Relaxed point defects in AgCuHgGeSe4 (I-4)

Each is one defect in a periodic cell, named by the atoms that it adds and removes. Nearby atoms may have rearranged, and its site needn't be the most stable one. Unless it was free, the lattice is the bulk crystal's, which may come from another functional.

Se in place of one Cu atom (Ag6Cu5Ge6Hg6Se25, charge +3), relaxed in r2SCAN:
48
Lattice="2.9606 -8.8819 -5.6624 2.9606 8.8819 -5.6624 8.8819 -2.9606 5.6624" pbc="T T T"
Hg 5.713 -3.149 -8.635
Se 7.523 -1.429 -7.188
Se 4.353 1.429 -7.215
Se 4.369 -4.713 -6.99
Cu 5.925 -5.932 -5.659
Se 5.892 -0.002 -5.673
Ag 8.946 -2.98 -5.594
Ag 2.94 2.972 -5.622
Se 4.671 -7.489 -4.342
Se 7.198 -4.432 -4.301
Se 13.118 -4.394 -4.337
Se 10.652 -1.519 -4.308
Se 4.669 4.413 -4.318
Se 7.278 1.567 -4.172
Se 4.527 -1.599 -4.133
Hg 3.187 -5.749 -3.05
Ge 5.989 -8.835 -2.861
Ge 11.799 -3.048 -2.869
Hg 8.917 -5.949 -2.846
Ge 6.03 -2.997 -2.803
Ge 5.837 3.008 -2.781
Hg 2.736 0.197 -2.655
Hg 9.092 -0.167 -2.63
Se 10.376 -10.125 -1.374
Se 7.363 -7.606 -1.352
Se 10.373 -4.203 -1.361
Se 4.482 -4.135 -1.369
Se 1.441 -1.73 -1.366
Se 10.403 1.735 -1.356
Se 7.369 4.203 -1.393
Se 7.355 -1.669 -1.324
Se 4.487 1.686 -1.324
Ag 5.898 -5.885 -0.068
Cu 8.88 -8.85 -0.031
Ag 11.801 -5.928 -0.034
Cu 8.846 -2.969 0.004
Cu 2.955 -2.939 0.009
Cu 8.868 2.985 -0.006
Ag 5.9 -0.019 0.107
Se 7.617 -4.506 1.35
Se 10.083 -1.418 1.343
Se 10.128 -7.382 1.367
Se 4.202 -1.481 1.411
Se 7.635 1.455 1.359
Ge 8.884 -5.922 2.814
Hg 5.985 -2.98 2.841
Ge 8.84 0.002 2.829
Ag 8.874 -2.955 5.579

Se in place of one Cu atom (Ag6Cu5Ge6Hg6Se25, charge +1), loosely relaxed in r2SCAN:
48
Lattice="2.9606 -8.8819 -5.6624 2.9606 8.8819 -5.6624 8.8819 -2.9606 5.6624" pbc="T T T"
Hg 6.071 -2.882 -8.494
Se 4.312 1.438 -7.302
Se 7.409 -1.003 -7.2
Se 4.427 -4.54 -7.069
Ag 8.729 -2.795 -5.908
Cu 5.945 -5.769 -5.722
Cu 5.932 5.799 -5.699
Ag 8.843 2.667 -5.637
Ag 3.089 -2.822 -5.535
Se 5.251 0.11 -4.944
Se 10.607 -1.595 -4.482
Se 4.806 -7.452 -4.449
Se 13.143 -4.41 -4.363
Se 4.608 4.337 -4.369
Se 7.284 -4.37 -4.33
Se 7.124 1.355 -4.057
Se 4.409 -1.695 -3.554
Ge 6.033 -8.934 -2.991
Hg 3.14 -5.978 -3.013
Ge 11.863 -2.982 -2.967
Ge 11.852 2.886 -2.89
Hg 8.966 -5.894 -2.822
Ge 5.849 3.022 -2.818
Ge 6.076 -3.177 -2.688
Hg 9.224 -0.373 -2.632
Hg 2.527 0.32 -2.39
Se 7.432 -7.656 -1.49
Se 10.279 1.754 -1.454
Se 10.428 -10.093 -1.448
Se 10.497 -4.198 -1.389
Se 7.321 4.31 -1.442
Se 4.533 -4.394 -1.298
Se 1.374 -1.821 -1.307
Se 7.424 -1.77 -1.279
Se 4.496 1.753 -1.306
Cu 8.917 -8.857 -0.059
Ag 11.721 0.021 -0.129
Cu 8.814 3.078 -0.055
Ag 11.843 -11.77 -0.04
Cu 8.934 -3.058 0.04
Ag 5.972 0.019 -0.02
Se 4.278 -1.516 1.22
Se 10.196 -7.383 1.317
Se 7.613 -4.606 1.294
Se 7.644 1.496 1.301
Se 10.108 -1.396 1.362
Hg 6.017 -2.956 2.731
Ge 8.891 0.108 2.796

Ag in place of one Se atom (Ag7Cu6Ge6Hg6Se23, charge +1), relaxed in r2SCAN:
48
Lattice="2.9606 -8.8819 -5.6624 2.9606 8.8819 -5.6624 8.8819 -2.9606 5.6624" pbc="T T T"
Hg 5.925 -2.942 -8.503
Se 4.397 -4.652 -7.033
Se 7.544 -1.271 -6.969
Se 4.338 1.324 -7.03
Cu 5.621 -0.369 -6.043
Cu 5.902 -5.893 -5.668
Ag 2.976 -2.911 -5.671
Ag 2.965 8.859 -5.668
Cu 5.912 5.926 -5.636
Ag 8.904 -3.024 -5.505
Ag 2.942 3.022 -5.511
Ag 7.143 1.257 -4.618
Se 4.669 -7.437 -4.297
Se 7.16 -4.447 -4.25
Se 13.083 -4.404 -4.282
Se 10.621 -1.518 -4.293
Se 4.705 4.43 -4.256
Se 4.649 -1.475 -4.222
Ge 6.042 2.855 -2.953
Hg 2.983 -5.903 -2.857
Ge 5.933 -8.862 -2.841
Hg 8.922 -5.963 -2.825
Ge 11.832 -2.976 -2.811
Ge 5.949 -2.948 -2.824
Hg 8.957 0.051 -2.822
Hg 2.951 0.115 -2.711
Hg 8.822 5.903 -2.734
Se 10.41 -10.142 -1.366
Se 10.366 -4.194 -1.358
Se 1.474 -1.699 -1.367
Se 7.385 -1.662 -1.384
Se 4.512 1.795 -1.385
Se 7.297 4.206 -1.367
Se 7.405 -7.682 -1.329
Se 4.472 -4.193 -1.34
Se 10.429 1.745 -1.344
Ag 6.087 -5.836 -0.186
Cu 8.955 -8.912 0.038
Cu 8.844 -2.945 0.015
Ag 5.879 0.012 -0.049
Cu 8.845 2.978 -0.044
Se 7.622 1.433 1.349
Se 10.157 -7.334 1.374
Se 7.601 -4.453 1.417
Se 4.218 -1.431 1.391
Se 10.109 -1.447 1.394
Ge 8.902 -5.9 2.833
Ge 8.868 0.015 2.833

Ag in place of one Se atom (Ag7Cu6Ge6Hg6Se23, charge -1), relaxed in r2SCAN:
48
Lattice="2.9606 -8.8819 -5.6624 2.9606 8.8819 -5.6624 8.8819 -2.9606 5.6624" pbc="T T T"
Hg 6.063 -3.114 -8.578
Ge 8.88 -0.019 -8.471
Hg 5.803 2.908 -8.39
Se 4.36 -4.635 -7.021
Se 7.559 -1.402 -7.003
Se 4.344 1.188 -6.921
Cu 5.698 -0.476 -5.964
Ag 14.751 -2.959 -5.666
Cu 5.937 5.924 -5.552
Cu 5.741 -5.866 -5.527
Cu 11.787 -0.013 -5.525
Ag 9.024 -2.988 -5.403
Se 7.116 -4.406 -4.259
Se 4.765 4.265 -4.292
Se 4.577 -7.467 -4.185
Se 13.168 -4.498 -4.233
Se 4.591 -1.524 -4.152
Se 10.622 -1.49 -4.072
Hg 9.018 1.086 -4.063
Ag 6.539 0.226 -3.442
Hg 8.981 -5.924 -2.966
Ge 11.885 -3.022 -2.833
Ge 6.002 2.666 -2.834
Ge 5.904 -3.022 -2.73
Hg 8.794 5.839 -2.659
Hg 2.869 0.188 -2.584
Se 7.494 -7.653 -1.475
Se 7.381 -1.625 -1.525
Se 10.415 1.737 -1.451
Se 10.332 -4.182 -1.39
Se 10.352 -10.11 -1.321
Se 4.419 -4.265 -1.296
Se 1.501 -1.691 -1.291
Se 7.288 4.153 -1.294
Se 4.364 1.822 -1.167
Ag 6.242 -5.724 -0.257
Ag 11.781 -5.858 -0.062
Ag 5.902 -0.012 -0.078
Cu 8.832 -2.841 -0.045
Ag 11.763 0.103 0.033
Cu 8.938 2.977 -0.036
Se 7.68 1.403 1.301
Se 10.161 -7.318 1.415
Se 7.686 -4.363 1.446
Se 4.252 -1.44 1.425
Se 10.125 -1.421 1.401
Ge 8.921 -5.869 2.902
Ge 8.849 -0.002 2.86

Ag in place of one Se atom (Ag7Cu6Ge6Hg6Se23, charge -3), loosely relaxed in r2SCAN:
48
Lattice="2.9606 -8.8819 -5.6624 2.9606 8.8819 -5.6624 8.8819 -2.9606 5.6624" pbc="T T T"
Hg 5.767 -2.802 -8.234
Se 4.3 1.313 -7.165
Se 4.273 -4.67 -6.874
Se 7.631 -1.231 -6.919
Se 7.164 3.894 -6.351
Cu 5.544 -0.451 -6.303
Cu 5.869 -5.864 -5.561
Ag 3.135 -2.581 -5.608
Ag 9.004 -3.067 -5.503
Ag 3.008 2.991 -5.533
Cu 5.866 5.715 -5.488
Ag 9.25 2.509 -5.403
Ag 6.615 1.635 -5.007
Se 13.091 -4.415 -4.291
Se 7.073 -4.287 -4.259
Se 10.624 -1.429 -4.304
Se 4.649 -7.467 -4.24
Se 4.85 -1.234 -4.225
Se 4.381 4.569 -3.986
Hg 8.603 0.604 -3.43
Hg 8.869 -5.793 -3.101
Ge 6.006 -8.9 -2.873
Ge 11.764 -2.926 -2.933
Ge 5.787 2.829 -2.905
Hg 3.01 -5.746 -2.846
Hg 3.043 0.119 -2.788
Hg 8.819 5.787 -2.771
Ge 5.792 -2.906 -2.482
Se 7.612 -1.508 -1.577
Se 7.615 -7.7 -1.548
Se 10.359 -4.198 -1.45
Se 10.461 -10.24 -1.381
Se 1.648 -1.776 -1.369
Se 10.518 1.693 -1.411
Se 7.343 4.113 -1.359
Se 4.425 1.724 -1.165
Cu 8.853 -2.875 -0.092
Ag 6.011 -0.122 -0.095
Cu 9.058 -8.904 0.025
Ag 0.112 -0.127 -0.023
Cu 8.961 2.896 -0.046
Se 10.264 -7.24 1.31
Se 4.246 -1.529 1.321
Se 7.668 1.405 1.347
Se 7.714 -4.458 1.371
Se 10.139 -1.46 1.414
Ge 8.97 -5.896 2.876
Ge 8.889 -0.007 2.864

Ag in place of one Se atom (Ag7Cu6Ge6Hg6Se23, charge -2, atomic moments summing to 0.8 μB), loosely relaxed in r2SCAN:
48
Lattice="2.9606 -8.8819 -5.6624 2.9606 8.8819 -5.6624 8.8819 -2.9606 5.6624" pbc="T T T"
Hg 5.713 -2.791 -8.249
Se 4.315 1.31 -7.133
Se 4.285 -4.679 -6.888
Se 7.615 -1.266 -6.944
Cu 5.599 -0.398 -6.227
Ag 3.047 8.743 -5.688
Cu 5.88 -5.919 -5.594
Ag 9.003 -3.044 -5.457
Ag 3.11 -2.639 -5.547
Ag 2.997 2.987 -5.543
Cu 5.876 5.727 -5.49
Ag 9.293 2.569 -5.438
Ag 6.659 1.753 -5.011
Se 4.64 -7.478 -4.255
Se 7.117 -4.372 -4.289
Se 13.058 -4.415 -4.306
Se 10.61 -1.428 -4.253
Se 4.851 -1.302 -4.199
Se 4.355 4.6 -4.022
Hg 8.587 0.62 -3.444
Hg 8.923 -5.84 -3.052
Ge 5.987 -8.898 -2.869
Hg 3.006 -5.751 -2.853
Ge 11.77 -2.938 -2.904
Ge 5.782 2.942 -2.935
Hg 3.034 0.087 -2.774
Hg 8.834 5.827 -2.759
Ge 5.874 -2.986 -2.562
Se 7.569 -1.566 -1.559
Se 7.596 -7.722 -1.53
Se 10.456 -10.228 -1.366
Se 10.374 -4.215 -1.418
Se 1.634 -1.774 -1.364
Se 10.493 1.699 -1.408
Se 7.305 4.156 -1.373
Se 4.481 1.74 -1.238
Se 4.278 -4.857 -0.764
Cu 8.86 -2.882 -0.085
Ag 5.989 -0.142 -0.091
Cu 8.92 2.903 -0.083
Cu 9.031 -8.929 0.046
Se 10.234 -7.264 1.32
Se 4.236 -1.515 1.336
Se 7.665 1.387 1.327
Se 7.713 -4.442 1.402
Se 10.145 -1.467 1.418
Ge 8.96 -5.902 2.886
Ge 8.889 -0.014 2.858

Cu in place of one Se atom (Ag6Cu7Ge6Hg6Se23, charge +1), relaxed in r2SCAN:
48
Lattice="2.9606 -8.8819 -5.6624 2.9606 8.8819 -5.6624 8.8819 -2.9606 5.6624" pbc="T T T"
Hg 5.992 -2.995 -8.579
Ge 8.897 -0.015 -8.49
Hg 5.868 2.941 -8.445
Se 4.389 -4.614 -7.055
Se 7.555 -1.382 -7.034
Se 4.395 1.218 -6.985
Cu 5.774 -0.38 -5.914
Cu 11.983 -0.06 -5.574
Ag 2.979 3.019 -5.644
Cu 5.998 5.874 -5.552
Cu 5.738 -5.825 -5.527
Ag 8.999 -3.001 -5.472
Se 13.046 -4.464 -4.283
Se 7.166 -4.419 -4.262
Se 4.768 4.294 -4.291
Se 4.611 -7.483 -4.243
Se 10.627 -1.454 -4.223
Se 4.691 -1.37 -4.088
Hg 8.788 0.591 -3.33
Cu 6.277 0.334 -3.204
Ge 5.982 2.712 -2.875
Hg 8.922 -5.99 -2.848
Ge 5.94 -3.002 -2.777
Ge 11.838 -2.974 -2.821
Hg 8.744 5.893 -2.716
Hg 2.652 0.201 -2.557
Se 7.436 -1.632 -1.532
Se 10.422 -10.184 -1.365
Se 10.323 -4.163 -1.379
Se 10.454 1.716 -1.436
Se 7.274 4.134 -1.364
Se 7.443 -7.735 -1.339
Se 4.493 -4.268 -1.317
Se 1.501 -1.777 -1.286
Se 4.341 1.833 -1.28
Ag 5.885 0.007 -0.283
Ag 6.243 -5.824 -0.208
Ag 11.877 -5.781 -0.07
Cu 8.861 2.907 -0.102
Cu 8.836 -2.872 0.017
Ag 11.816 5.836 0.013
Se 7.589 1.4 1.307
Se 10.227 -7.295 1.359
Se 7.632 -4.402 1.446
Se 4.274 -1.397 1.366
Se 10.109 -1.364 1.354
Ge 8.934 -5.889 2.823
Ge 8.826 0.031 2.839

Cu in place of one Se atom (Ag6Cu7Ge6Hg6Se23, charge -1), relaxed in r2SCAN:
48
Lattice="2.9606 -8.8819 -5.6624 2.9606 8.8819 -5.6624 8.8819 -2.9606 5.6624" pbc="T T T"
Ag 5.922 -0.038 -11.277
Hg 6.043 -3.201 -8.702
Ge 8.904 -0.038 -8.475
Hg 5.775 2.919 -8.34
Se 7.526 -1.449 -7.103
Se 4.336 -4.592 -6.999
Se 4.395 1.174 -6.855
Cu 5.993 -0.256 -5.736
Cu 5.696 -5.784 -5.452
Ag 9.086 -2.877 -5.455
Cu 11.893 -0.071 -5.516
Cu 5.965 5.871 -5.542
Hg 8.324 0.853 -4.607
Se 13.137 -4.524 -4.254
Se 7.167 -4.356 -4.265
Se 4.831 4.155 -4.297
Se 4.58 -7.449 -4.14
Se 4.704 -1.396 -4.091
Se 10.66 -1.437 -4.024
Cu 6.355 0.16 -3.067
Hg 9.003 -5.874 -2.951
Ge 11.921 -3.003 -2.807
Ge 11.818 2.95 -2.786
Ge 5.948 -2.988 -2.727
Ge 5.967 2.521 -2.737
Hg 8.728 5.797 -2.686
Hg 2.759 0.157 -2.535
Se 7.455 -1.553 -1.58
Se 10.266 1.646 -1.623
Se 7.562 -7.716 -1.469
Se 10.344 -4.134 -1.361
Se 10.384 -10.188 -1.328
Se 4.49 -4.262 -1.292
Se 1.463 -1.791 -1.282
Se 7.249 4.107 -1.277
Se 4.249 1.825 -1.112
Ag 6.361 -5.754 -0.307
Ag 5.898 0.021 -0.197
Ag 11.756 0.221 -0.074
Cu 8.937 2.904 -0.08
Ag 11.811 -5.775 -0.008
Cu 8.86 -2.785 0.014
Se 7.649 1.393 1.327
Se 10.203 -7.31 1.406
Se 7.68 -4.358 1.436
Se 4.269 -1.436 1.387
Se 10.172 -1.35 1.406
Ge 8.838 0 2.888

Cu in place of one Se atom (Ag6Cu7Ge6Hg6Se23, charge -3), loosely relaxed in r2SCAN:
48
Lattice="2.9606 -8.8819 -5.6624 2.9606 8.8819 -5.6624 8.8819 -2.9606 5.6624" pbc="T T T"
Hg 5.74 -2.782 -8.703
Ge 8.898 -0.032 -8.499
Hg 5.818 2.865 -8.335
Se 7.619 -1.515 -7.116
Se 4.377 -4.65 -7.049
Se 4.992 1.501 -6.269
Cu 6.14 -0.482 -5.698
Cu 5.77 -5.963 -5.632
Ag 2.965 -2.924 -5.628
Cu 11.816 -0.026 -5.638
Ag 8.973 2.799 -5.615
Ag 2.933 3.085 -5.574
Ag 8.889 -3.191 -5.37
Cu 6.715 1.723 -4.717
Se 12.874 -4.395 -4.339
Se 10.538 -1.543 -4.33
Se 4.567 -7.504 -4.236
Se 7.032 -4.505 -4.201
Se 4.705 -1.549 -4.171
Se 4.573 4.603 -4.174
Hg 8.747 0.483 -3.958
Hg 9.026 -5.809 -2.853
Ge 5.906 2.913 -2.93
Hg 3.009 0.12 -2.752
Ge 11.851 2.924 -2.791
Ge 5.959 -2.98 -2.672
Ge 11.98 -2.694 -2.663
Hg 8.807 5.878 -2.735
Se 7.474 -7.645 -1.498
Se 7.509 -1.636 -1.534
Se 10.381 1.593 -1.526
Se 10.413 -10.148 -1.364
Se 1.496 -1.71 -1.398
Se 10.404 -4.192 -1.339
Se 4.447 1.775 -1.259
Se 7.307 4.2 -1.344
Se 4.527 -4.272 -1.231
Cu 8.897 2.856 -0.171
Ag 6.016 -0.042 -0.135
Cu 8.821 -2.953 -0.038
Cu 2.99 -2.948 0.04
Ag 11.771 5.79 0.039
Se 4.279 -1.401 1.34
Se 7.654 1.418 1.339
Se 10.179 -7.411 1.413
Se 7.627 -4.487 1.42
Se 10.119 -1.457 1.363
Ge 8.88 -0.008 2.833

Cu in place of one Se atom (Ag6Cu7Ge6Hg6Se23, charge -2, atomic moments summing to 0.8 μB), relaxed in r2SCAN:
48
Lattice="2.9606 -8.8819 -5.6624 2.9606 8.8819 -5.6624 8.8819 -2.9606 5.6624" pbc="T T T"
Hg 5.751 -2.765 -8.617
Hg 5.871 2.907 -8.35
Se 4.399 -4.675 -7.056
Se 7.625 -1.482 -7.07
Se 4.929 1.529 -6.309
Cu 6.022 -0.481 -5.761
Cu 5.807 -5.976 -5.634
Cu 11.825 -0.052 -5.644
Ag 8.963 2.816 -5.592
Ag 2.888 3.09 -5.516
Ag 8.958 -3.14 -5.361
Cu 6.676 1.708 -4.76
Se 12.903 -4.418 -4.354
Se 4.589 -7.51 -4.251
Se 10.52 -1.463 -4.255
Se 7.083 -4.5 -4.236
Se 4.685 -1.583 -4.182
Se 4.58 4.61 -4.188
Hg 8.711 0.569 -3.793
Ge 5.901 2.959 -2.962
Ge 5.945 -8.915 -2.843
Hg 9.012 -5.857 -2.833
Hg 3 0.086 -2.765
Ge 11.869 2.92 -2.792
Hg 8.832 5.883 -2.753
Ge 5.991 -2.988 -2.705
Ge 11.978 -2.753 -2.668
Se 7.514 -1.632 -1.544
Se 10.389 1.604 -1.508
Se 10.41 -10.154 -1.352
Se 7.436 -7.646 -1.447
Se 1.507 -1.719 -1.388
Se 7.297 4.195 -1.374
Se 10.392 -4.204 -1.334
Se 4.48 1.776 -1.336
Se 4.556 -4.27 -1.244
Ag 5.998 -0.043 -0.156
Cu 8.879 2.865 -0.175
Ag 11.839 -5.916 -0.001
Cu 3.004 -2.965 0.037
Cu 8.809 -2.958 -0.043
Ag 11.783 5.789 0.029
Se 4.289 -1.406 1.342
Se 7.644 1.407 1.335
Se 10.18 -7.419 1.411
Se 7.635 -4.495 1.423
Se 10.106 -1.483 1.376
Ge 8.873 -0.015 2.829

Cu in place of one Ge atom (Ag6Cu7Ge5Hg6Se24, charge -3), relaxed in r2SCAN:
48
Lattice="2.9606 -8.8819 -5.6624 2.9606 8.8819 -5.6624 8.8819 -2.9606 5.6624" pbc="T T T"
Hg 6.101 -3.066 -8.722
Ge 8.886 -0.036 -8.49
Hg 5.915 2.934 -8.416
Se 4.432 -4.65 -7.056
Se 7.431 -1.274 -7.06
Se 4.385 1.231 -6.965
Cu 5.92 -5.942 -5.67
Ag 2.982 -2.958 -5.669
Ag 8.922 -2.974 -5.697
Cu 5.958 -0.019 -5.652
Cu 5.835 5.962 -5.679
Ag 14.779 -2.953 -5.635
Ag 8.847 2.941 -5.623
Ag 2.957 3.033 -5.629
Se 7.159 -4.399 -4.301
Se 4.661 -1.508 -4.272
Se 10.614 -1.522 -4.276
Se 7.121 1.535 -4.325
Se 4.759 4.341 -4.35
Se 4.655 -7.433 -4.248
Se 13.11 -4.433 -4.239
Hg 8.781 0.088 -3.045
Hg 8.902 -5.937 -2.904
Ge 11.81 2.965 -2.851
Ge 5.912 -2.958 -2.827
Ge 11.865 -2.963 -2.822
Cu 5.917 2.921 -2.813
Hg 3.052 0.122 -2.651
Hg 8.765 5.799 -2.622
Se 10.399 -10.128 -1.399
Se 7.376 -7.617 -1.393
Se 10.386 -4.212 -1.382
Se 1.409 -1.665 -1.43
Se 7.376 -1.702 -1.398
Se 10.37 1.707 -1.42
Se 4.458 -4.174 -1.341
Se 4.508 1.748 -1.32
Se 7.311 4.135 -1.338
Cu 8.89 -8.871 -0.011
Cu 8.873 -2.942 -0.007
Ag 5.894 0 -0.014
Cu 8.89 2.998 -0.022
Se 7.667 1.43 1.338
Se 10.151 -7.371 1.388
Se 7.62 -4.463 1.361
Se 4.211 -1.468 1.389
Se 10.141 -1.439 1.376
Ge 8.91 0.007 2.832

Cu in place of one Ge atom (Ag6Cu7Ge5Hg6Se24, charge -2, atomic moments summing to 0.8 μB), relaxed in r2SCAN:
48
Lattice="2.9606 -8.8819 -5.6624 2.9606 8.8819 -5.6624 8.8819 -2.9606 5.6624" pbc="T T T"
Hg 6.098 -3.073 -8.684
Ge 8.887 -0.026 -8.48
Hg 5.911 2.95 -8.415
Se 4.443 -4.661 -7.052
Se 7.435 -1.281 -7.045
Se 4.376 1.237 -6.983
Cu 5.91 -5.955 -5.65
Ag 2.986 -2.962 -5.676
Ag 8.935 -2.98 -5.693
Cu 5.947 -0.019 -5.669
Cu 5.845 5.952 -5.672
Ag 14.781 -2.956 -5.639
Ag 8.854 2.947 -5.64
Se 7.106 1.553 -4.356
Se 4.757 4.327 -4.364
Se 7.166 -4.399 -4.303
Se 4.661 -1.508 -4.273
Se 10.605 -1.518 -4.272
Se 4.642 -7.44 -4.233
Se 13.118 -4.436 -4.24
Hg 8.773 0.098 -3.036
Hg 8.896 -5.941 -2.898
Ge 5.921 -2.952 -2.833
Ge 11.855 -2.97 -2.819
Cu 5.916 2.924 -2.817
Hg 3.049 0.105 -2.66
Hg 8.792 5.818 -2.644
Se 10.408 -10.125 -1.39
Se 7.379 -7.617 -1.381
Se 4.471 -4.166 -1.351
Se 10.382 -4.218 -1.381
Se 1.414 -1.677 -1.411
Se 7.376 -1.684 -1.397
Se 10.363 1.709 -1.415
Se 7.333 4.15 -1.357
Se 4.494 1.754 -1.33
Cu 8.892 -8.879 -0.008
Cu 8.872 -2.937 -0.013
Ag 5.874 -0.001 -0.013
Ag 11.819 0.064 0.026
Cu 8.893 2.999 -0.02
Se 7.659 1.428 1.335
Se 10.149 -7.37 1.387
Se 7.625 -4.458 1.365
Se 4.209 -1.468 1.399
Se 10.144 -1.452 1.387
Ge 8.856 -5.916 2.812
Ge 8.91 0.004 2.829

Hg in place of one Se atom (Ag6Cu6Ge6Hg7Se23, charge +2), relaxed in r2SCAN:
48
Lattice="2.9606 -8.8819 -5.6624 2.9606 8.8819 -5.6624 8.8819 -2.9606 5.6624" pbc="T T T"
Hg 5.854 -2.972 -8.487
Ge 8.875 -0.024 -8.487
Se 4.37 -4.665 -7.011
Se 7.516 -1.366 -7.015
Se 4.37 1.276 -7.017
Cu 5.721 -0.339 -5.956
Cu 5.819 -5.904 -5.595
Ag 2.928 2.966 -5.578
Cu 5.893 5.891 -5.632
Ag 8.878 -3 -5.454
Hg 7.271 1.264 -4.441
Se 4.631 -7.479 -4.264
Se 13.074 -4.433 -4.292
Se 10.672 -1.558 -4.292
Se 4.65 4.41 -4.276
Se 7.135 -4.453 -4.23
Se 4.635 -1.478 -4.22
Hg 8.904 -5.973 -2.808
Hg 2.952 -5.91 -2.85
Ge 11.848 -3.022 -2.781
Ge 5.923 -2.946 -2.812
Hg 2.89 0.054 -2.752
Ge 5.867 2.987 -2.777
Ge 11.835 2.957 -2.824
Hg 8.826 5.913 -2.754
Hg 9.123 -0.208 -2.622
Se 10.402 -10.163 -1.35
Se 7.393 -7.714 -1.332
Se 4.458 -4.203 -1.348
Se 10.337 -4.195 -1.337
Se 1.445 -1.735 -1.348
Se 7.316 -1.651 -1.316
Se 10.379 1.733 -1.331
Se 4.395 1.77 -1.332
Se 7.289 4.238 -1.31
Ag 6.101 -5.834 -0.227
Cu 8.955 -8.906 0.032
Ag 11.837 -5.871 0.002
Cu 8.802 -2.95 0.034
Ag 5.803 0.043 0.009
Cu 8.803 2.964 -0.004
Ag 11.832 5.877 0.002
Se 10.143 -7.343 1.381
Se 7.567 -4.48 1.428
Se 4.196 -1.469 1.397
Se 10.092 -1.457 1.395
Se 7.597 1.411 1.372
Ge 8.85 -0.009 2.846

Hg in place of one Se atom (Ag6Cu6Ge6Hg7Se23, charge -2), relaxed in r2SCAN:
48
Lattice="2.9606 -8.8819 -5.6624 2.9606 8.8819 -5.6624 8.8819 -2.9606 5.6624" pbc="T T T"
Hg 5.756 -2.77 -8.518
Ge 8.88 -0.031 -8.483
Hg 5.877 2.987 -8.327
Se 4.341 -4.654 -7.028
Se 7.683 -1.556 -7.037
Se 4.744 1.237 -6.657
Cu 5.875 -0.71 -5.91
Cu 11.83 0.009 -5.653
Cu 5.697 -5.988 -5.61
Ag 3.03 2.993 -5.597
Cu 5.916 5.909 -5.556
Ag 8.887 -3.328 -5.323
Hg 6.843 1.493 -4.827
Se 10.544 -1.594 -4.436
Se 12.95 -4.398 -4.291
Se 4.524 -7.515 -4.19
Se 6.956 -4.517 -4.198
Se 4.606 -1.541 -4.132
Se 4.535 4.563 -4.149
Hg 9.257 0.738 -3.779
Hg 9.021 -5.809 -2.916
Ge 5.829 2.923 -2.864
Ge 11.885 -2.746 -2.755
Ge 5.929 -2.959 -2.692
Hg 2.931 0.204 -2.719
Hg 8.79 5.935 -2.695
Se 7.491 -1.612 -1.584
Se 7.497 -7.638 -1.537
Se 10.37 -4.173 -1.371
Se 1.54 -1.691 -1.364
Se 10.47 1.682 -1.406
Se 10.428 -10.135 -1.348
Se 7.342 4.175 -1.348
Se 4.517 -4.25 -1.19
Se 4.41 1.767 -1.189
Cu 8.808 -2.898 -0.073
Ag 5.996 -0.083 -0.132
Cu 8.914 2.9 -0.084
Ag 6.187 -5.96 -0.022
Ag 11.814 -5.852 0
Ag 11.789 5.795 0.024
Se 10.115 -1.427 1.342
Se 7.642 1.405 1.312
Se 10.157 -7.377 1.42
Se 4.256 -1.403 1.36
Se 7.668 -4.392 1.457
Ge 8.868 0.004 2.82
Ge 8.933 -5.881 2.884

Hg in place of one Se atom (Ag6Cu6Ge6Hg7Se23, charge -1, atomic moments summing to 0.7 μB), loosely relaxed in r2SCAN:
48
Lattice="2.9606 -8.8819 -5.6624 2.9606 8.8819 -5.6624 8.8819 -2.9606 5.6624" pbc="T T T"
Hg 5.816 -2.875 -8.476
Ge 8.899 -0.029 -8.48
Hg 5.889 3.026 -8.353
Se 4.338 -4.656 -7.002
Se 7.663 -1.502 -7.011
Se 4.475 1.163 -6.936
Cu 5.779 -0.615 -6.012
Cu 5.708 -5.978 -5.587
Ag 2.954 -2.898 -5.613
Cu 11.839 -0.025 -5.641
Ag 3.017 2.959 -5.604
Cu 5.961 5.937 -5.568
Ag 8.949 -3.214 -5.309
Hg 6.79 1.416 -4.748
Se 13.047 -4.438 -4.298
Se 10.62 -1.555 -4.271
Se 4.54 -7.507 -4.17
Se 7.012 -4.489 -4.22
Se 4.642 -1.512 -4.156
Se 4.552 4.551 -4.228
Hg 9.259 0.799 -3.662
Hg 8.994 -5.852 -2.924
Ge 5.794 2.948 -2.869
Ge 11.853 -2.947 -2.801
Ge 5.948 -2.954 -2.71
Hg 2.943 0.201 -2.719
Hg 8.78 5.917 -2.693
Se 7.504 -1.604 -1.592
Se 7.487 -7.655 -1.479
Se 10.424 -10.148 -1.356
Se 1.564 -1.679 -1.371
Se 10.507 1.747 -1.363
Se 10.369 -4.196 -1.342
Se 7.323 4.175 -1.349
Se 4.523 -4.26 -1.205
Se 4.411 1.78 -1.199
Ag 6.004 -0.079 -0.16
Cu 8.794 -2.888 -0.062
Cu 8.892 2.914 -0.065
Ag 6.128 -5.992 0.001
Ag 11.837 5.831 -0.012
Se 7.634 1.406 1.319
Se 10.143 -7.362 1.417
Se 7.646 -4.406 1.433
Se 4.277 -1.391 1.362
Se 10.111 -1.429 1.351
Ge 8.868 0.002 2.826
Ge 8.944 -5.847 2.871
